Relaxed structures: Sc3S4

In Sc3S4, one S atom in 16 (5-fold site) was replaced by O, Br or Te. All runs used one cell of 28 atoms, in which the atoms and the lattice relaxed.

O substituting for S (5-fold site) in Sc3S4 (P-1), 1 in 16, relaxed in r2SCAN:
28
Lattice="-4.8302 -1.8173 -6.2453 -6.0349 5.4626 -0.0117 1.1937 7.2749 -6.2299" pbc="T T T"
S -5.287 7.289 -11.714
Sc -6.773 9.236 -10.943
S -2.488 5.454 -10.201
S -8.495 7.366 -10.215
S -5.931 5.459 -8.514
S -5.914 9.124 -8.544
Sc -7.591 7.293 -7.869
Sc -1.561 5.46 -7.838
Sc -7.533 3.653 -7.721
S -3.21 3.641 -6.978
S -9.229 5.498 -7.009
S -3.22 7.231 -6.966
Sc -10.856 3.659 -6.266
Sc -4.93 1.926 -6.2
Sc -4.971 5.309 -6.158
Sc -4.825 9.092 -6.228
O -6.616 3.66 -5.751
S -0.458 5.457 -5.46
S -6.488 7.267 -5.474
Sc -8.019 5.361 -4.713
Sc -2.105 3.63 -4.604
Sc -2.11 7.276 -4.611
S -3.711 1.763 -3.964
S -3.752 5.438 -3.898
S -1.105 3.639 -2.272
S -7.123 5.447 -2.328
Sc -2.763 1.795 -1.623
S -4.365 3.645 -0.769

O substituting for S (5-fold site) in Sc3S4 (P-1), 1 in 16, relaxed in PBEsol:
28
Lattice="-4.7763 -1.7955 -6.1631 -5.9507 5.3892 -0.0223 1.1686 7.1801 -6.1366" pbc="T T T"
S -5.232 7.189 -11.526
Sc -6.717 9.118 -10.802
S -8.427 7.277 -10.062
S -2.509 5.383 -10.031
S -5.828 5.385 -8.423
S -5.807 9 -8.45
Sc -7.474 7.195 -7.758
Sc -1.525 5.387 -7.717
Sc -7.433 3.606 -7.632
S -3.179 3.592 -6.907
S -9.124 5.431 -6.944
S -3.195 7.129 -6.891
Sc -10.717 3.606 -6.191
Sc -4.884 1.908 -6.114
Sc -4.912 5.239 -6.079
Sc -4.768 8.973 -6.145
O -6.527 3.603 -5.664
S -0.457 5.386 -5.353
S -6.402 7.172 -5.379
Sc -7.93 5.28 -4.664
Sc -2.11 7.182 -4.554
Sc -2.106 3.579 -4.549
S -3.694 1.726 -3.895
S -3.742 5.368 -3.829
S -1.061 3.589 -2.262
S -6.99 5.374 -2.324
Sc -2.707 1.769 -1.595
S -4.312 3.594 -0.792

O substituting for S (5-fold site) in Sc3S4 (P-1), 1 in 16, relaxed in HSE06 (doubtful: this method may have relaxed the cell to another structure than the given one):
28
Lattice="-4.8245 -1.7781 -6.2144 -6.0692 5.5263 -0.0324 1.1804 7.361 -6.2605" pbc="T T T"
S -5.312 7.429 -11.708
Sc -6.995 9.151 -10.851
S -2.457 5.544 -10.217
S -8.607 7.395 -10.188
S -5.975 9.255 -8.567
S -5.945 5.594 -8.539
Sc -7.625 7.404 -7.856
Sc -1.559 5.548 -7.849
Sc -7.555 3.806 -7.684
S -9.249 5.58 -7.054
S -3.231 3.717 -6.964
S -3.237 7.343 -6.999
Sc -4.868 9.26 -6.279
Sc -4.822 -1.753 -6.215
Sc -4.777 1.775 -6.239
Sc -5.03 5.416 -6.178
O -6.651 4.176 -5.808
S -0.463 5.518 -5.478
S -6.507 7.412 -5.494
Sc -8.007 5.438 -4.748
Sc -2.091 7.352 -4.674
Sc -2.114 3.728 -4.613
S -3.67 1.807 -3.973
S -3.754 5.52 -3.93
S -7.183 5.536 -2.333
S -1.141 3.712 -2.249
Sc -2.766 1.845 -1.615
S -4.365 3.687 -0.76

Br substituting for S (5-fold site) in Sc3S4 (P-1), 1 in 16, relaxed in r2SCAN:
28
Lattice="-4.88 -1.8493 -6.2489 -6.1464 5.5554 0.0276 1.2629 7.4059 -6.2786" pbc="T T T"
S -5.294 7.428 -11.739
Sc -7.088 9.115 -10.829
S -2.446 5.555 -10.252
S -8.669 7.327 -10.194
S -6.039 5.526 -8.521
S -6.043 9.242 -8.544
Sc -7.751 3.694 -7.944
Sc -1.529 5.551 -7.886
Sc -7.687 7.386 -7.826
S -3.164 7.446 -7.056
S -3.2 3.707 -7.032
S -9.309 5.514 -6.991
Sc -4.778 1.731 -6.307
Sc -4.77 5.687 -6.326
Sc -4.9 9.27 -6.26
Sc -4.889 12.952 -6.251
S -0.412 5.555 -5.509
S -6.56 7.39 -5.47
Br -6.512 3.706 -5.355
Sc -2.047 3.721 -4.679
Sc -2.038 7.395 -4.668
Sc -8.327 5.688 -4.548
S -3.779 1.92 -3.962
S -3.742 5.563 -4.012
S -1.153 3.73 -2.275
S -7.303 5.578 -2.258
Sc -2.802 1.889 -1.579
S -4.457 3.706 -0.726

Br substituting for S (5-fold site) in Sc3S4 (P-1), 1 in 16, relaxed in PBEsol:
28
Lattice="-4.8235 -1.8244 -6.1635 -6.0603 5.4801 0.0157 1.2337 7.3057 -6.1813" pbc="T T T"
S -5.237 7.327 -11.549
Sc -7.028 8.993 -10.689
S -2.466 5.48 -10.083
S -8.603 7.224 -10.035
S -5.934 5.452 -8.425
S -5.94 9.117 -8.447
Sc -7.627 3.641 -7.822
Sc -1.505 5.477 -7.761
Sc -7.574 7.287 -7.717
S -3.173 3.656 -6.956
S -3.136 7.347 -6.98
S -9.196 5.439 -6.928
Sc -4.727 1.716 -6.219
Sc -4.718 5.604 -6.235
Sc 1.227 7.295 -6.183
Sc -4.843 9.142 -6.174
S -0.412 5.48 -5.403
S -6.473 7.29 -5.376
Br -6.429 3.655 -5.257
Sc -2.049 3.672 -4.62
Sc -2.04 7.295 -4.61
Sc -8.238 5.609 -4.507
S -3.769 1.896 -3.888
S -3.732 5.488 -3.934
S -1.1 3.677 -2.267
S -7.173 5.504 -2.259
Sc -2.746 1.865 -1.554
S -4.402 3.656 -0.749

Br substituting for S (5-fold site) in Sc3S4 (P-1), 1 in 16, relaxed in HSE06:
28
Lattice="-4.8642 -1.8419 -6.2273 -6.1342 5.537 0.0324 1.2636 7.3793 -6.2615" pbc="T T T"
S -5.275 7.406 -11.697
Sc -7.069 9.079 -10.794
S -2.431 5.535 -10.221
S -8.646 7.296 -10.158
S -6.019 5.507 -8.491
S -6.026 9.209 -8.515
Sc -7.733 3.687 -7.908
Sc -1.517 5.528 -7.859
Sc -7.67 7.356 -7.789
S -3.19 3.697 -7.012
S -9.283 5.492 -6.97
S -3.153 7.422 -7.037
Sc -4.758 1.717 -6.286
Sc -4.754 5.668 -6.305
Sc 1.261 7.376 -6.263
Sc -4.89 9.244 -6.238
S -0.407 5.536 -5.491
S -6.541 7.363 -5.445
Br -6.493 3.694 -5.33
Sc -2.041 3.709 -4.67
Sc -2.028 7.37 -4.659
Sc -8.311 5.672 -4.535
S -3.73 5.545 -4
S -3.771 1.918 -3.947
S -1.152 3.72 -2.267
S -7.291 5.562 -2.247
Sc -2.792 1.886 -1.57
S -4.446 3.692 -0.721

Te substituting for S (5-fold site) in Sc3S4 (P-1), 1 in 16, relaxed in r2SCAN:
28
Lattice="-4.9036 -1.8594 -6.245 -6.206 5.5835 0.0516 1.299 7.4428 -6.2971" pbc="T T T"
S -5.308 7.446 -11.767
Sc -7.112 9.2 -10.855
S -2.468 5.582 -10.264
S -8.692 7.363 -10.207
S -6.08 5.583 -8.519
S -6.12 9.279 -8.514
Sc -7.75 3.709 -7.87
Sc -1.541 5.581 -7.9
Sc -7.745 7.428 -7.829
S -3.174 7.487 -7.055
S -3.19 3.722 -7.044
S -9.39 5.54 -6.986
Sc -4.82 1.747 -6.321
Sc -4.809 5.706 -6.316
Sc 1.284 7.423 -6.3
Sc -4.923 9.318 -6.262
S -0.395 5.583 -5.529
S -6.606 7.45 -5.474
Te -6.481 3.72 -5.211
Sc -2.036 3.74 -4.681
Sc -2.03 7.441 -4.666
Sc -8.381 5.677 -4.55
S -3.744 1.92 -3.977
S -3.685 5.607 -4.01
S -1.17 3.724 -2.287
S -7.413 5.609 -2.206
Sc -2.843 1.891 -1.585
S -4.522 3.721 -0.736

Te substituting for S (5-fold site) in Sc3S4 (P-1), 1 in 16, relaxed in PBEsol:
28
Lattice="-4.8466 -1.8353 -6.1602 -6.1163 5.5067 0.0385 1.269 7.3418 -6.1987" pbc="T T T"
S -5.25 7.348 -11.574
Sc -7.055 9.069 -10.714
S -2.486 5.506 -10.095
S -8.629 7.255 -10.047
S -5.974 5.504 -8.423
S -6.015 9.152 -8.419
Sc -7.624 3.654 -7.755
Sc -1.516 5.507 -7.774
Sc -7.63 7.325 -7.719
S -3.165 3.67 -6.968
S -3.143 7.389 -6.981
S -9.27 5.457 -6.924
Sc -4.762 1.728 -6.237
Sc -4.75 5.624 -6.231
Sc 1.252 7.327 -6.203
Sc -4.865 9.185 -6.177
S -0.395 5.508 -5.424
S -6.516 7.343 -5.38
Te -6.391 3.668 -5.1
Sc -2.037 3.688 -4.622
Sc -2.035 7.34 -4.608
Sc -8.296 5.602 -4.509
S -3.738 1.902 -3.903
S -3.676 5.527 -3.933
S -1.117 3.673 -2.278
S -7.275 5.531 -2.209
Sc -2.78 1.867 -1.561
S -4.462 3.672 -0.756

Te substituting for S (5-fold site) in Sc3S4 (P-1), 1 in 16, relaxed in HSE06:
28
Lattice="-4.8923 -1.8504 -6.227 -6.198 5.5632 0.0545 1.2984 7.4135 -6.2829" pbc="T T T"
S -5.297 7.421 -11.737
Sc -7.095 9.165 -10.828
S -2.457 5.56 -10.24
S -8.671 7.332 -10.179
S -6.069 5.562 -8.492
S -6.112 9.246 -8.491
Sc -1.536 5.561 -7.88
Sc -7.744 3.695 -7.837
Sc -7.733 7.397 -7.802
S -3.184 3.71 -7.023
S -9.372 5.522 -6.967
S -3.165 7.457 -7.036
Sc -4.811 1.731 -6.303
Sc -4.803 5.694 -6.294
Sc -4.916 9.296 -6.244
Sc -4.912 12.948 -6.233
S -0.395 5.562 -5.515
S -6.595 7.421 -5.457
Te -6.464 3.706 -5.189
Sc -2.025 3.729 -4.675
Sc -2.016 7.408 -4.659
Sc -8.366 5.659 -4.539
S -3.737 1.916 -3.969
S -3.677 5.586 -3.999
S -1.172 3.71 -2.279
S -7.407 5.59 -2.197
Sc -2.846 1.889 -1.575
S -4.513 3.707 -0.735
